Relaxed structures: InSb/InAs0.1875Sb0.8125 on InAs0.0625Sb0.9375(001)

Each layer is strained to the substrate's lattice, and an alloy is one quasirandom cell.

Bulk InAs0.1875Sb0.8125, strained in its (001) plane (InAs0.1875Sb0.8125), relaxed in r2SCAN+rVV10:
{"group": "C2", "cell": {"a": 12.998, "b": 12.998, "c": 12.759, "beta": 90.0}, "sites": [["As", "2a", 0, 0.2455, 0], ["As", "4c", 0.0003, 0.0022, 0.7525], ["In", "4c", 0.1152, 0.1249, 0.8754], ["In", "4c", 0.1196, 0.1198, 0.3683], ["In", "4c", 0.12, 0.8809, 0.1312], ["In", "4c", 0.1204, 0.8813, 0.6334], ["In", "4c", 0.1206, 0.368, 0.1166], ["In", "4c", 0.1261, 0.6256, 0.8772], ["In", "4c", 0.1262, 0.3741, 0.623], ["In", "4c", 0.1267, 0.6254, 0.3749], ["Sb", "2a", 0, 0.754, 0], ["Sb", "2b", 0, 0.2462, 0.5], ["Sb", "2b", 0, 0.754, 0.5], ["Sb", "4c", 0.0003, 0.4979, 0.2478], ["Sb", "4c", 0.2461, 0.0002, 0.5001], ["Sb", "4c", 0.2468, 0.9995, 0.9993], ["Sb", "4c", 0.2483, 0.2501, 0.2484], ["Sb", "4c", 0.2484, 0.2501, 0.7528]]}

A superlattice of the two layers (5 As, 48 In and 43 Sb atoms), relaxed in r2SCAN:
96
Lattice="9.191 0 0 0 9.191 0 0 0 38.7985" pbc="T T T"
In 0.028 4.492 0.741
In 9.188 0.1 0.774
In 4.568 4.585 0.829
In 4.602 0.01 0.869
Sb 6.916 4.573 2.404
Sb 2.274 0.021 2.454
Sb 6.92 0.022 2.459
Sb 2.274 4.571 2.457
In 2.296 2.294 4.116
In 6.895 2.312 4.099
In 2.271 6.893 4.067
In 6.921 6.878 4.051
Sb 4.6 2.301 5.738
Sb 9.187 2.301 5.745
Sb 4.6 6.89 5.681
Sb 9.188 6.889 5.733
In 0 4.598 7.377
In 4.596 4.61 7.357
In 4.598 9.176 7.353
In 9.188 9.188 7.372
Sb 2.303 4.599 9.006
Sb 6.889 4.599 9.006
Sb 2.302 9.187 9.006
Sb 6.889 9.187 9.006
In 2.299 2.3 10.646
In 6.892 2.298 10.642
In 6.893 6.893 10.647
In 2.298 6.89 10.651
Sb 4.599 2.302 12.287
Sb 9.188 2.302 12.29
Sb 4.599 6.889 12.287
Sb 9.188 6.889 12.288
In 4.593 -0.001 13.916
In 4.611 4.596 13.934
In 9.176 4.599 13.942
In 0.002 9.187 13.925
Sb 2.303 4.602 15.554
Sb 6.889 4.601 15.611
Sb 2.303 9.185 15.56
Sb 6.888 9.185 15.556
In 2.298 2.303 17.181
In 6.891 2.269 17.218
In 2.316 6.888 17.205
In 6.876 6.922 17.241
Sb 0.016 2.279 18.83
Sb 4.577 2.28 18.839
Sb 0.017 6.914 18.836
Sb 4.579 6.912 18.9
In 9.18 4.596 20.43
In 0.101 0.003 20.502
In 4.489 0.032 20.548
In 4.605 4.566 20.481
Sb 6.913 0.023 22.05
As 2.273 0.028 22.066
Sb 2.274 4.577 22.064
Sb 6.916 4.57 22.114
In 2.206 2.21 23.644
In 2.287 6.992 23.55
In 6.899 6.925 23.672
In 7.005 2.259 23.761
As 0.046 2.253 25.248
Sb 4.569 2.261 25.228
Sb 0.037 6.919 25.245
Sb 4.555 6.933 25.232
In 0.026 4.491 26.732
In 0.091 0.084 26.835
In 4.581 4.592 26.803
In 4.492 0.007 26.913
As 2.275 0.017 28.401
Sb 6.904 0.015 28.399
Sb 2.285 4.583 28.413
Sb 6.913 4.58 28.405
In 2.296 2.198 29.944
In 2.283 6.998 29.923
In 6.903 6.912 30.033
In 6.891 2.278 30.056
Sb 0.037 2.259 31.628
Sb 4.555 2.26 31.63
Sb 0.037 6.935 31.625
Sb 4.556 6.934 31.631
In 0.034 4.599 33.192
In 4.562 4.583 33.219
In 0.094 0.001 33.319
In 4.494 0.017 33.342
Sb 6.91 4.573 34.811
As 2.278 0.024 34.867
Sb 6.905 0.016 34.859
Sb 2.282 4.584 34.872
In 2.207 2.206 36.445
In 6.894 6.88 36.429
In 2.291 6.999 36.362
In 7.001 2.302 36.508
As 0.023 2.281 38.017
Sb 4.587 2.281 38.009
Sb 0.016 6.906 38.025
Sb 4.576 6.91 38.026
